Relaxed structures from a DFT study of Br on S's site in free-standing monolayer 1T-PtS2

They can include metastable forms and reference structures, such as a clean host or a free molecule. Learned potentials proposed many of the starting structures, and made any amorphous part.

A slab (BrPt25S49, charge -2, net moment 3 μB), relaxed in r2SCAN+rVV10:
75
Lattice="17.6178 0 0 -8.8089 15.2574 0 0 0 18" pbc="T T F"
S 3.631 4.132 7.243
S 13.981 4.132 7.245
S 8.805 13.095 7.245
S 5.268 1.022 7.319
S 8.806 1.026 7.298
S 12.344 1.021 7.321
S 7.059 4.078 7.291
S 10.553 4.078 7.292
S -1.762 7.104 7.32
S 1.755 7.105 7.32
S 5.298 7.128 7.291
S 8.806 7.12 7.294
S 12.313 7.127 7.291
S -3.535 10.166 7.297
S -0.003 10.166 7.288
S 3.529 10.167 7.298
S 7.045 10.154 7.292
S 10.566 10.154 7.291
S -5.301 13.232 7.319
S -1.769 13.225 7.288
S 1.763 13.225 7.289
S 5.293 13.233 7.321
S 1.712 1.043 7.441
S 15.899 1.043 7.443
S -0.004 4.015 7.441
Pt 7.042 0 8.542
Pt 10.569 0 8.543
Pt 5.29 3.057 8.549
Pt 3.529 6.106 8.549
Pt 7.047 6.104 8.544
Pt 10.565 6.104 8.544
Pt -1.765 9.152 8.543
Pt 1.758 9.152 8.543
Pt 8.805 9.151 8.544
Pt -3.528 12.207 8.542
Pt -0.004 12.205 8.531
Pt 3.521 12.207 8.544
Pt 10.566 12.196 8.55
Pt 3.514 0.003 8.59
Pt 14.097 0.003 8.593
Pt 1.775 3.06 8.638
Pt 8.806 3.051 8.551
Pt 12.322 3.057 8.551
Pt 15.837 3.06 8.641
Pt -0.003 6.095 8.592
Pt 14.082 6.106 8.55
Pt 5.282 9.154 8.551
Pt 12.329 9.154 8.551
Pt 7.045 12.196 8.551
Pt 8.806 15.239 8.641
S 3.557 2.046 9.822
S 7.044 2.021 9.803
S 10.567 2.022 9.804
S 14.054 2.047 9.824
S -1.794 5.111 9.824
S 1.788 5.11 9.822
S 5.292 5.091 9.791
S 8.805 5.083 9.793
S 12.319 5.091 9.792
S -3.517 8.144 9.803
S 3.51 8.143 9.804
S 7.041 8.138 9.794
S 10.57 8.138 9.793
S -0.004 8.162 9.801
S -5.277 11.194 9.803
S -1.761 11.191 9.78
S 1.753 11.191 9.781
S 5.271 11.194 9.804
S 8.806 11.177 9.793
S -7.042 14.202 9.823
S -3.505 14.227 9.8
S -0.004 14.234 9.78
S 3.498 14.227 9.802
S 7.037 14.202 9.824
Br -0.005 2.032 10.757

A slab (BrPt25S49, charge -2, net moment 1 μB), relaxed in r2SCAN+rVV10:
75
Lattice="17.6178 0 0 -8.8089 15.2574 0 0 0 18" pbc="T T F"
S 5.275 1.02 7.337
S 8.812 1.025 7.315
S 12.349 1.021 7.337
S 3.64 4.13 7.259
S 7.063 4.077 7.306
S 10.562 4.077 7.307
S 13.984 4.133 7.262
S -1.757 7.104 7.337
S 1.762 7.104 7.336
S 5.304 7.126 7.306
S 8.812 7.118 7.307
S 12.321 7.124 7.307
S -3.529 10.165 7.315
S 0.003 10.165 7.306
S 3.535 10.165 7.314
S 7.051 10.153 7.306
S 10.572 10.154 7.306
S 8.814 13.091 7.259
S -5.293 13.231 7.337
S -1.762 13.224 7.306
S 1.769 13.224 7.306
S 5.299 13.231 7.336
S 1.72 1.041 7.455
S 15.904 1.042 7.456
S 0.002 4.015 7.456
Pt 0.003 12.204 8.549
Pt 3.521 0.002 8.607
Pt 7.049 -0.001 8.56
Pt 10.575 -0.001 8.561
Pt 14.103 0.002 8.608
Pt 8.812 3.05 8.566
Pt 5.298 3.056 8.565
Pt 12.326 3.057 8.567
Pt 0.003 6.095 8.608
Pt 3.536 6.105 8.565
Pt 7.053 6.103 8.558
Pt 10.571 6.103 8.559
Pt 14.087 6.106 8.567
Pt 8.812 9.149 8.558
Pt -5.282 9.153 8.567
Pt -1.758 9.151 8.561
Pt 1.765 9.151 8.56
Pt 5.288 9.153 8.566
Pt -3.522 12.206 8.56
Pt 3.528 12.205 8.56
Pt 7.052 12.194 8.565
Pt 10.573 12.193 8.565
Pt 1.782 3.06 8.654
Pt 15.846 3.057 8.663
Pt 8.812 15.236 8.654
S 3.563 2.046 9.837
S 7.05 2.021 9.82
S 10.573 2.021 9.821
S 14.06 2.045 9.84
S -1.788 5.11 9.84
S 1.795 5.11 9.838
S 5.299 5.091 9.807
S 8.812 5.082 9.807
S 12.324 5.091 9.809
S -3.51 8.142 9.821
S 3.517 8.142 9.819
S 7.048 8.137 9.807
S 10.576 8.137 9.807
S 0.003 8.161 9.818
S -5.272 11.194 9.82
S -1.754 11.19 9.798
S 1.76 11.19 9.798
S 5.278 11.193 9.819
S 8.812 11.174 9.807
S -7.037 14.2 9.837
S -3.499 14.226 9.818
S 0.003 14.233 9.798
S 3.504 14.225 9.818
S 7.043 14.2 9.838
Br -0.007 2.039 10.741

A slab (BrPt25S49, charge -2, net moment 1 μB), relaxed in r2SCAN+rVV10:
75
Lattice="17.6178 0 0 -8.8089 15.2574 0 0 0 18" pbc="T T F"
S 8.796 12.792 7.101
S 10.576 10.124 7.345
S -5.296 13.236 7.345
S 5.283 1.047 7.381
S 8.821 1.038 7.403
S 7.064 4.084 7.397
S 10.59 4.077 7.427
S 3.618 4.156 7.355
S 5.289 7.134 7.407
S 8.813 7.099 7.389
S 12.333 7.101 7.412
S 7.027 10.136 7.367
S -3.524 10.162 7.392
S -0.002 10.179 7.409
S 3.527 10.174 7.413
S -1.758 13.241 7.371
S 1.766 13.249 7.4
S 5.294 13.273 7.419
S 12.347 1.045 7.475
S 1.699 1.09 7.487
S -1.757 7.117 7.493
S 1.733 7.109 7.474
S 15.879 1.143 7.631
S 14.169 4.041 7.558
S -0.066 4.054 7.653
Pt 3.502 0.012 8.612
Pt 7.038 0.015 8.625
Pt 5.283 3.069 8.638
Pt 7.047 6.11 8.649
Pt 8.807 9.148 8.609
Pt -5.285 9.155 8.64
Pt -3.535 12.222 8.604
Pt -0.003 12.225 8.636
Pt 3.53 12.224 8.645
Pt 7.057 12.188 8.59
Pt 10.559 12.183 8.553
Pt 0.002 0.041 8.675
Pt 10.569 0.011 8.67
Pt 14.108 0.018 8.733
Pt 1.771 3.082 8.729
Pt 8.81 3.061 8.659
Pt 12.328 3.061 8.728
Pt -3.529 6.132 8.728
Pt 3.527 6.12 8.679
Pt 10.569 6.108 8.666
Pt -1.765 9.18 8.676
Pt 1.759 9.173 8.672
Pt 5.28 9.16 8.663
Pt -0.008 6.128 8.787
Pt 15.803 3.116 8.956
S 8.816 11.183 9.818
S -7.083 14.209 9.782
S -3.53 14.243 9.849
S 7.117 14.205 9.849
S 3.541 2.034 9.879
S 7.037 2.035 9.887
S 10.547 2.036 9.931
S 5.294 5.096 9.902
S 8.802 5.093 9.907
S -3.52 8.179 9.941
S 3.499 8.154 9.942
S 7.05 8.15 9.886
S 10.566 8.157 9.881
S -5.288 11.218 9.86
S -1.774 11.229 9.88
S 1.759 11.216 9.89
S 5.283 11.217 9.904
S -0.018 14.249 9.885
S 3.503 14.225 9.922
S 1.802 5.111 9.975
S 12.311 5.114 9.957
S 0.002 8.212 9.958
S 14.003 2.016 10.058
S -1.803 5.223 10.087
Br -0.329 2.384 10.899

A slab (BrPt25S49, charge +1), relaxed in HSE06:
75
Lattice="17.6268 0 0 -8.8134 15.2653 0 0 0 18" pbc="T T F"
S 7.043 4.059 7.543
S 10.595 4.058 7.545
S 5.278 7.115 7.543
S 8.819 7.121 7.525
S 12.359 7.114 7.545
S 7.054 10.19 7.543
S 10.583 10.189 7.543
S 5.278 1.004 7.592
S 8.819 1.004 7.566
S 12.359 1.004 7.594
S 3.467 4.032 7.621
S 14.17 4.031 7.627
S -1.741 7.113 7.594
S 1.749 7.113 7.593
S -3.511 10.179 7.566
S 0.004 10.175 7.588
S 3.52 10.18 7.565
S -5.281 13.246 7.592
S -1.757 13.227 7.588
S 1.766 13.227 7.588
S 5.291 13.247 7.593
S 8.818 13.3 7.621
S 1.754 1.023 7.669
S 15.883 1.023 7.672
S 0.004 4.052 7.671
Pt 5.297 3.052 8.796
Pt 8.818 3.052 8.771
Pt 12.341 3.052 8.8
Pt -3.523 6.105 8.8
Pt 3.533 6.106 8.796
Pt 7.057 6.104 8.758
Pt 10.58 6.104 8.76
Pt -5.284 9.156 8.771
Pt -1.759 9.158 8.806
Pt 1.768 9.158 8.805
Pt 5.294 9.156 8.769
Pt 8.818 9.155 8.758
Pt -7.045 12.206 8.796
Pt -3.519 12.208 8.805
Pt 0.005 12.21 8.811
Pt 3.529 12.208 8.805
Pt 7.055 12.206 8.797
Pt -5.276 15.259 8.849
Pt -1.756 15.262 8.805
Pt 1.765 15.262 8.806
Pt 1.8 3.069 8.895
Pt 15.838 3.068 8.899
Pt 0.005 6.111 8.851
Pt 8.818 15.225 8.895
Pt 5.286 15.259 8.851
S 10.575 2.05 10.007
S 7.061 2.05 10.006
S 5.311 5.096 10.01
S 8.818 5.094 9.982
S 12.325 5.096 10.014
S -3.538 8.135 10.007
S 3.548 8.135 10.005
S 7.063 8.135 9.981
S 10.573 8.135 9.983
S 0.005 8.156 10.046
S -5.296 11.179 10.006
S -1.763 11.189 10.031
S 1.773 11.189 10.03
S 5.305 11.178 10.005
S 8.818 11.171 10.01
S -3.506 14.236 10.045
S 3.515 14.236 10.046
S 0.004 14.251 10.031
S 3.572 2.036 10.08
S 14.065 2.035 10.084
S -1.78 5.12 10.084
S 1.792 5.12 10.081
S -7.027 14.207 10.08
S 7.038 14.207 10.081
Br 0.008 2.031 10.475

A slab (BrPt25S49, net moment 1 μB), relaxed in HSE06:
75
Lattice="17.6268 0 0 -8.8134 15.2653 0 0 0 18" pbc="T T F"
S 3.661 4.143 7.397
S 5.268 1.003 7.515
S 8.821 1.009 7.508
S 7.087 4.074 7.469
S 10.602 4.069 7.503
S -1.76 7.107 7.548
S 1.745 7.106 7.513
S 5.314 7.145 7.468
S 8.842 7.135 7.484
S 12.362 7.114 7.519
S -3.521 10.175 7.524
S -0.008 10.169 7.52
S 3.527 10.18 7.506
S 7.067 10.192 7.503
S 10.583 10.194 7.52
S -1.769 13.22 7.522
S 1.762 13.225 7.53
S 1.695 0.999 7.646
S 12.359 1.001 7.569
S -0.045 4.013 7.644
S 14.174 4.026 7.608
S -5.297 13.233 7.551
S 5.289 13.247 7.569
S 8.816 13.306 7.609
S 15.863 1.011 7.691
Pt 7.048 -0.002 8.733
Pt 1.807 3.074 8.738
Pt 5.312 3.066 8.694
Pt 8.823 3.052 8.72
Pt 3.554 6.113 8.693
Pt 7.069 6.112 8.694
Pt 10.585 6.105 8.729
Pt 1.764 9.15 8.73
Pt -5.283 9.156 8.742
Pt 5.296 9.16 8.719
Pt 8.822 9.159 8.73
Pt -0.004 12.205 8.745
Pt 3.523 0.003 8.785
Pt 12.335 3.046 8.773
Pt -3.52 6.1 8.775
Pt 0.005 6.095 8.781
Pt -1.761 9.153 8.753
Pt -7.049 12.211 8.778
Pt -3.525 12.209 8.755
Pt 3.518 12.201 8.758
Pt 7.047 12.204 8.774
Pt 5.267 15.247 8.847
Pt 1.754 15.257 8.758
Pt 15.819 3.048 8.917
Pt 8.791 15.22 8.918
S 7.058 2.04 9.944
S 3.563 2.076 9.946
S 1.821 5.094 9.944
S 5.315 5.099 9.912
S 8.816 5.09 9.936
S 3.537 8.137 9.942
S 7.057 8.134 9.936
S 10.564 2.036 9.971
S 12.324 5.089 9.987
S -3.531 8.138 9.973
S 0.013 8.149 9.974
S 10.576 8.135 9.958
S -5.289 11.182 9.975
S -1.761 11.189 9.974
S 1.758 11.178 9.965
S 5.286 11.175 9.971
S 8.811 11.173 9.989
S -3.508 14.247 9.977
S -0.012 14.244 9.966
S 3.482 14.217 10.015
S 14.018 2.021 10.086
S -1.768 5.126 10.052
S -7.016 14.216 10.055
S 7.001 14.175 10.086
Br -0.26 1.88 10.603

A slab (BrPt25S49, net moment 1 μB), relaxed in HSE06:
75
Lattice="17.6268 0 0 -8.8134 15.2653 0 0 0 18" pbc="T T F"
S 13.969 4.147 7.397
S 8.806 1.014 7.507
S 12.359 1.008 7.515
S 7.024 4.074 7.503
S 10.541 4.079 7.467
S -1.744 7.111 7.514
S 5.265 7.119 7.521
S 8.784 7.141 7.484
S 12.314 7.15 7.467
S -3.526 10.185 7.507
S 0.008 10.174 7.522
S 3.521 10.18 7.526
S 7.043 10.199 7.521
S 10.56 10.198 7.503
S -1.762 13.23 7.531
S 1.769 13.225 7.522
S 5.268 1.007 7.569
S 15.932 1.005 7.646
S 0.045 4.019 7.645
S 3.452 4.032 7.61
S 1.76 7.112 7.551
S 5.297 13.238 7.551
S -5.289 13.252 7.569
S 8.811 13.313 7.61
S 1.764 1.017 7.692
Pt 10.579 0.004 8.732
Pt 8.805 3.057 8.719
Pt 12.315 3.071 8.693
Pt 15.819 3.079 8.738
Pt 7.042 6.111 8.73
Pt 10.558 6.117 8.693
Pt 14.074 6.117 8.693
Pt -1.765 9.155 8.732
Pt 5.283 9.162 8.744
Pt 8.805 9.165 8.73
Pt 12.331 9.165 8.719
Pt 0.004 12.21 8.747
Pt 14.104 0.008 8.784
Pt 5.293 3.051 8.774
Pt -0.005 6.1 8.784
Pt 3.52 6.106 8.778
Pt 1.76 9.158 8.756
Pt -7.047 12.209 8.774
Pt -3.518 12.207 8.758
Pt 3.525 12.215 8.757
Pt 7.048 12.217 8.778
Pt -5.267 15.253 8.847
Pt -1.754 15.262 8.758
Pt 1.808 3.053 8.919
Pt -8.791 15.226 8.919
S 10.569 2.045 9.943
S 14.063 2.081 9.945
S -1.821 5.099 9.945
S 8.812 5.095 9.935
S 12.312 5.104 9.91
S -3.537 8.143 9.943
S 10.569 8.139 9.935
S 7.064 2.041 9.971
S 5.304 5.094 9.989
S 3.532 8.144 9.976
S 7.052 8.141 9.959
S -0.014 8.154 9.977
S -5.286 11.18 9.971
S -1.758 11.183 9.967
S 1.761 11.195 9.976
S 5.289 11.188 9.976
S 8.816 11.178 9.989
S -3.482 14.223 10.015
S 0.012 14.249 9.967
S 3.507 14.253 9.977
S 3.61 2.026 10.086
S 1.767 5.131 10.055
S -7 14.18 10.086
S 7.016 14.222 10.055
Br 0.257 1.887 10.603

A slab (BrPt25S49, charge -1, net moment 2 μB), relaxed in HSE06:
75
Lattice="17.6268 0 0 -8.8134 15.2653 0 0 0 18" pbc="T T F"
S 3.648 4.13 7.31
S 13.977 4.129 7.308
S 5.258 1.005 7.426
S 8.811 1.018 7.389
S 12.366 1.004 7.424
S 7.066 4.074 7.372
S 10.555 4.073 7.37
S -1.767 7.112 7.374
S 1.764 7.112 7.376
S 5.306 7.139 7.366
S 8.811 7.137 7.371
S 12.316 7.14 7.363
S -3.536 10.181 7.382
S -0.001 10.173 7.372
S 3.532 10.18 7.384
S 7.059 10.188 7.394
S 10.563 10.189 7.393
S -5.301 13.238 7.447
S -1.772 13.226 7.392
S 1.768 13.226 7.392
S 5.297 13.238 7.447
S -0.002 4.007 7.486
S 8.812 13.302 7.502
S 1.697 0.984 7.587
S 15.927 0.984 7.586
Pt 5.3 3.059 8.61
Pt 8.811 3.051 8.614
Pt 12.322 3.06 8.607
Pt -0.002 6.095 8.614
Pt 3.54 6.109 8.588
Pt 7.055 6.109 8.597
Pt 10.568 6.109 8.594
Pt 14.083 6.109 8.585
Pt -1.765 9.152 8.595
Pt 1.761 9.152 8.597
Pt 5.289 9.159 8.61
Pt 8.811 9.159 8.618
Pt 12.334 9.159 8.608
Pt -3.523 12.206 8.631
Pt -0.002 12.206 8.606
Pt 3.519 12.206 8.631
Pt -1.764 15.261 8.621
Pt 1.761 15.261 8.62
Pt 1.786 3.06 8.67
Pt 15.836 3.061 8.669
Pt -7.047 12.204 8.667
Pt 7.043 12.204 8.666
Pt -5.288 15.259 8.707
Pt 5.284 15.259 8.705
Pt 8.812 15.2 8.862
S 7.054 2.026 9.85
S 10.569 2.026 9.849
S -1.793 5.11 9.821
S 1.787 5.11 9.825
S 5.299 5.097 9.821
S 8.812 5.089 9.827
S 12.324 5.097 9.817
S -3.525 8.141 9.824
S -0.002 8.149 9.82
S 3.52 8.142 9.827
S 7.048 8.137 9.834
S 10.576 8.136 9.832
S -1.755 11.181 9.832
S 1.751 11.182 9.833
S -0.001 14.239 9.835
S 3.562 2.066 9.875
S 14.06 2.068 9.872
S -5.277 11.177 9.858
S 5.274 11.177 9.859
S 8.812 11.171 9.878
S -3.489 14.23 9.875
S 3.486 14.23 9.874
S -6.99 14.173 9.978
S 6.986 14.173 9.977
Br -0.001 1.679 10.692

A slab (BrPt25S49, charge -1), relaxed in HSE06:
75
Lattice="17.6268 0 0 -8.8134 15.2653 0 0 0 18" pbc="T T F"
S 13.68 4.314 7.228
S 12.368 1.004 7.545
S 10.502 4.087 7.507
S -1.736 7.105 7.546
S 12.288 7.179 7.507
S 8.805 1.018 7.569
S 7.018 4.079 7.585
S 1.782 7.103 7.622
S 5.264 7.116 7.613
S 8.763 7.153 7.557
S -3.53 10.184 7.569
S 0.023 10.166 7.571
S 3.534 10.172 7.599
S 7.045 10.201 7.613
S 10.552 10.201 7.584
S -1.754 13.225 7.591
S 1.783 13.215 7.571
S 5.315 13.223 7.621
S 5.273 1.004 7.665
S 15.984 0.989 7.736
S 0.085 3.982 7.736
S 3.457 4.022 7.714
S -5.284 13.25 7.665
S 8.822 13.313 7.713
S 1.787 1.004 7.816
Pt 12.3 3.087 8.69
Pt 10.551 6.121 8.736
Pt 14.053 6.123 8.69
Pt 10.591 0.004 8.774
Pt 14.118 0.019 8.829
Pt -1.756 3.049 8.779
Pt 8.803 3.056 8.789
Pt -0.008 6.082 8.829
Pt 7.041 6.109 8.817
Pt -1.758 9.144 8.774
Pt 1.765 9.151 8.82
Pt 5.286 9.16 8.831
Pt 8.806 9.166 8.817
Pt 12.331 9.167 8.789
Pt -3.504 12.199 8.832
Pt 0.016 12.203 8.799
Pt 3.534 12.214 8.82
Pt -1.74 15.254 8.832
Pt 5.303 3.042 8.873
Pt 3.522 6.098 8.871
Pt -7.034 12.204 8.872
Pt 7.056 12.22 8.87
Pt 1.83 3.037 9.039
Pt -8.766 15.215 9.038
Pt -5.246 15.241 8.959
S 14.074 2.124 9.915
S -1.853 5.068 9.916
S 12.315 5.102 9.911
S 10.581 2.031 9.998
S 8.822 5.091 10.002
S -3.52 8.139 9.998
S -0.019 8.144 10.023
S 10.578 8.133 10.002
S -1.74 11.17 10.022
S 1.765 11.193 10.035
S 0.032 14.24 10.022
S 3.514 14.263 10.022
S 7.072 2.019 10.065
S 1.756 5.132 10.137
S 5.31 5.087 10.086
S 3.528 8.144 10.059
S 7.054 8.14 10.051
S -5.263 11.185 10.065
S 5.287 11.191 10.058
S 8.825 11.177 10.085
S -3.45 14.204 10.104
S 7.01 14.232 10.137
S 3.646 2.007 10.207
S -6.966 14.157 10.206
Br 0.375 1.819 10.772

A slab (BrPt25S49, charge -2, net moment 1 μB), relaxed in HSE06:
75
Lattice="17.6268 0 0 -8.8134 15.2653 0 0 0 18" pbc="T T F"
S 3.952 4.303 7.076
S 1.765 7.118 7.339
S 5.343 7.172 7.343
S 5.247 1.006 7.419
S 8.818 1.029 7.409
S 7.111 4.079 7.367
S 10.57 4.076 7.411
S 13.981 4.12 7.359
S -1.784 7.116 7.38
S 8.843 7.15 7.389
S 12.323 7.141 7.401
S -3.544 10.184 7.402
S -0.011 10.179 7.363
S 3.544 10.19 7.386
S 7.076 10.194 7.414
S 10.569 10.197 7.432
S -1.781 13.227 7.395
S 1.767 13.232 7.403
S 12.373 1.008 7.477
S -0.029 3.986 7.498
S -5.314 13.235 7.479
S 5.299 13.244 7.493
S 8.81 13.314 7.564
S 1.64 0.973 7.657
S 15.922 0.968 7.673
Pt 3.568 6.122 8.519
Pt 7.041 0.003 8.621
Pt 5.316 3.082 8.561
Pt 8.819 3.054 8.644
Pt 0.009 6.09 8.59
Pt 7.069 6.117 8.585
Pt 10.578 6.112 8.632
Pt 14.092 6.108 8.62
Pt -5.288 9.163 8.642
Pt -1.763 9.153 8.601
Pt 1.762 9.15 8.577
Pt 5.295 9.166 8.618
Pt 8.819 9.163 8.648
Pt -3.526 12.213 8.649
Pt -0.007 12.208 8.608
Pt 1.756 15.261 8.648
Pt 3.512 0.011 8.72
Pt 1.727 3.037 8.673
Pt 12.327 3.056 8.663
Pt 15.836 3.055 8.721
Pt -7.047 12.211 8.714
Pt 3.513 12.205 8.651
Pt 7.036 12.2 8.71
Pt 5.275 15.251 8.774
Pt 8.789 15.184 8.966
S 1.824 5.091 9.732
S 3.541 2.124 9.806
S -1.765 5.12 9.839
S 5.299 5.107 9.767
S 8.808 5.093 9.848
S -3.511 8.146 9.849
S 0.011 8.148 9.803
S 3.508 8.143 9.818
S 7.044 8.135 9.841
S -1.75 11.184 9.84
S 1.74 11.173 9.832
S -0.014 14.237 9.843
S 7.043 2.021 9.864
S 10.575 2.011 9.901
S 14.056 2.062 9.942
S 12.332 5.099 9.865
S 10.582 8.141 9.87
S -5.267 11.181 9.892
S 5.256 11.182 9.895
S 8.806 11.168 9.922
S -3.488 14.244 9.881
S 3.462 14.216 9.917
S -6.976 14.177 10.029
S 6.95 14.137 10.056
Br -0.152 1.524 10.924

A slab (BrPt25S49, charge -2, net moment 3 μB), relaxed in HSE06:
75
Lattice="17.6268 0 0 -8.8134 15.2653 0 0 0 18" pbc="T T F"
S 3.637 4.136 7.232
S 13.983 4.137 7.231
S 8.81 13.096 7.231
S 5.272 1.023 7.306
S 8.81 1.027 7.283
S 12.348 1.023 7.306
S 7.065 4.081 7.281
S 10.555 4.081 7.28
S -1.765 7.109 7.306
S 1.758 7.109 7.307
S 5.303 7.132 7.281
S 8.81 7.123 7.281
S 12.317 7.133 7.28
S -3.537 10.171 7.282
S -0.003 10.172 7.273
S 3.531 10.171 7.283
S 7.048 10.155 7.281
S 10.572 10.156 7.281
S -5.303 13.237 7.306
S -1.769 13.232 7.273
S 1.764 13.231 7.273
S 5.296 13.237 7.306
S 1.715 1.042 7.436
S 15.905 1.043 7.437
S -0.004 4.019 7.437
Pt 7.046 -0.001 8.508
Pt 10.574 -0.001 8.508
Pt 5.296 3.059 8.516
Pt 8.81 3.052 8.518
Pt 12.324 3.059 8.516
Pt 3.534 6.111 8.516
Pt 7.052 6.108 8.512
Pt 10.569 6.108 8.512
Pt 14.087 6.112 8.516
Pt -1.765 9.158 8.507
Pt 1.759 9.157 8.508
Pt 5.285 9.158 8.518
Pt 8.81 9.154 8.512
Pt 12.336 9.158 8.517
Pt -3.529 12.213 8.507
Pt -0.003 12.212 8.495
Pt 3.523 12.212 8.508
Pt 7.048 12.198 8.516
Pt 10.572 12.198 8.516
Pt 3.517 0.002 8.559
Pt 14.103 0.002 8.559
Pt 1.774 3.061 8.618
Pt 15.847 3.06 8.621
Pt -0.004 6.1 8.559
Pt 8.81 15.248 8.619
S 7.053 2.02 9.749
S 10.567 2.02 9.749
S 5.296 5.094 9.738
S 8.811 5.085 9.742
S 12.324 5.094 9.737
S 7.045 8.142 9.742
S 10.576 8.142 9.742
S -3.519 8.154 9.749
S -0.003 8.172 9.747
S 3.512 8.153 9.749
S -5.276 11.196 9.749
S -1.76 11.197 9.724
S 1.754 11.197 9.725
S 5.27 11.196 9.749
S 8.81 11.181 9.737
S -3.502 14.231 9.747
S -0.003 14.24 9.724
S 3.496 14.232 9.747
S 3.567 2.045 9.77
S 14.052 2.045 9.771
S -1.798 5.122 9.771
S 1.791 5.122 9.771
S -7.041 14.203 9.77
S 7.034 14.202 9.771
Br -0.008 2.035 10.769

A slab (BrPt25S49, charge +1), relaxed in rev-vdW-DF2:
75
Lattice="17.756 0 0 -8.878 15.3771 0 0 0 18" pbc="T T F"
S 8.878 1.015 7.534
S 7.09 4.092 7.515
S 10.666 4.092 7.515
S 5.313 7.17 7.515
S 8.878 7.176 7.497
S 12.443 7.169 7.515
S -3.543 10.256 7.535
S 3.543 10.256 7.536
S 7.102 10.266 7.516
S 10.654 10.266 7.516
S 1.76 1.034 7.646
S 5.31 1.015 7.562
S 12.445 1.015 7.562
S 15.996 1.034 7.645
S 0 4.082 7.646
S 3.491 4.066 7.596
S 14.266 4.066 7.597
S -1.759 7.167 7.563
S 1.758 7.167 7.562
S 0 10.252 7.556
S -5.326 13.346 7.563
S -1.775 13.326 7.556
S 1.775 13.326 7.556
S 5.326 13.346 7.563
S 8.878 13.397 7.597
Pt 7.104 0 8.794
Pt 10.652 0 8.794
Pt 5.329 3.078 8.787
Pt 8.878 3.077 8.761
Pt 12.427 3.078 8.788
Pt 0 6.158 8.842
Pt 3.554 6.152 8.788
Pt 7.104 6.151 8.751
Pt 10.653 6.151 8.751
Pt 14.202 6.151 8.788
Pt -5.328 9.226 8.762
Pt -1.777 9.228 8.795
Pt 1.776 9.228 8.795
Pt 5.328 9.226 8.762
Pt 8.878 9.225 8.751
Pt -3.55 12.3 8.795
Pt 0 12.302 8.8
Pt 3.55 12.3 8.795
Pt 7.103 12.299 8.788
Pt 10.653 12.299 8.789
Pt -5.321 15.374 8.842
Pt 5.321 15.374 8.841
Pt 1.808 3.094 8.887
Pt 15.948 3.093 8.887
Pt 8.878 15.34 8.888
S 7.108 2.067 10.016
S 10.648 2.067 10.016
S 5.345 5.136 10.023
S 8.878 5.134 9.994
S 12.411 5.136 10.024
S -3.568 8.198 10.017
S 3.568 8.198 10.017
S 7.109 8.197 9.995
S 10.647 8.197 9.995
S -5.338 11.264 10.017
S -1.78 11.274 10.039
S 1.78 11.274 10.039
S 5.338 11.264 10.017
S 8.878 11.256 10.025
S 0 14.358 10.039
S 3.594 2.051 10.096
S 14.162 2.051 10.095
S -1.797 5.161 10.095
S 1.798 5.162 10.095
S 0 8.219 10.055
S -7.082 14.315 10.096
S -3.536 14.343 10.055
S 3.536 14.343 10.055
S 7.082 14.315 10.095
Br 0 2.049 10.503

A slab (BrPt25S49, net moment 1 μB), relaxed in rev-vdW-DF2:
75
Lattice="17.756 0 0 -8.878 15.3771 0 0 0 18" pbc="T T F"
S 14.083 4.171 7.383
S 12.41 7.198 7.45
S 5.311 1.013 7.549
S 8.875 1.02 7.489
S 12.453 1.014 7.493
S 7.082 4.102 7.483
S 10.625 4.106 7.45
S -1.754 7.161 7.493
S 1.776 7.161 7.526
S 5.31 7.168 7.498
S 8.857 7.188 7.466
S 0.01 10.246 7.501
S -3.549 10.257 7.489
S 3.551 10.251 7.502
S 7.101 10.27 7.498
S 10.643 10.268 7.483
S -5.323 13.347 7.549
S -1.771 13.324 7.511
S 1.785 13.32 7.501
S 5.34 13.334 7.526
S 16.05 1.016 7.619
S 0.043 4.045 7.62
S 3.484 4.059 7.588
S 8.881 13.406 7.588
S 1.78 1.023 7.668
Pt 10.661 0.002 8.732
Pt 8.873 3.077 8.722
Pt 12.416 3.09 8.696
Pt 15.941 3.098 8.735
Pt 7.098 6.152 8.73
Pt 10.641 6.158 8.696
Pt 14.186 6.155 8.696
Pt -1.773 9.219 8.732
Pt 5.327 9.226 8.74
Pt 8.875 9.229 8.73
Pt 12.425 9.23 8.722
Pt 0.008 12.297 8.747
Pt 14.212 0.005 8.78
Pt 5.334 3.072 8.773
Pt 0 6.142 8.78
Pt 3.551 6.147 8.773
Pt 1.778 9.223 8.753
Pt -7.095 12.297 8.773
Pt -3.54 12.294 8.759
Pt 3.556 12.302 8.753
Pt 7.106 12.304 8.772
Pt -5.303 15.364 8.846
Pt -1.763 15.372 8.759
Pt 1.822 3.075 8.909
Pt -8.854 15.337 8.909
S 12.409 5.137 9.935
S 7.119 2.053 9.994
S 10.657 2.059 9.963
S 14.179 2.092 9.966
S -1.825 5.127 9.966
S 5.345 5.13 10.007
S 8.881 5.13 9.957
S -3.557 8.194 9.963
S -0.008 8.209 9.995
S 3.562 8.201 9.992
S 7.107 8.199 9.978
S 10.651 8.197 9.957
S -5.321 11.261 9.993
S -1.767 11.262 9.987
S 1.78 11.274 9.993
S 5.333 11.268 9.991
S 8.884 11.259 10.007
S -3.506 14.326 10.036
S 0.017 14.352 9.987
S 3.54 14.355 9.995
S 3.632 2.038 10.106
S 1.783 5.167 10.071
S -7.05 14.288 10.106
S 7.071 14.325 10.071
Br 0.24 1.911 10.617
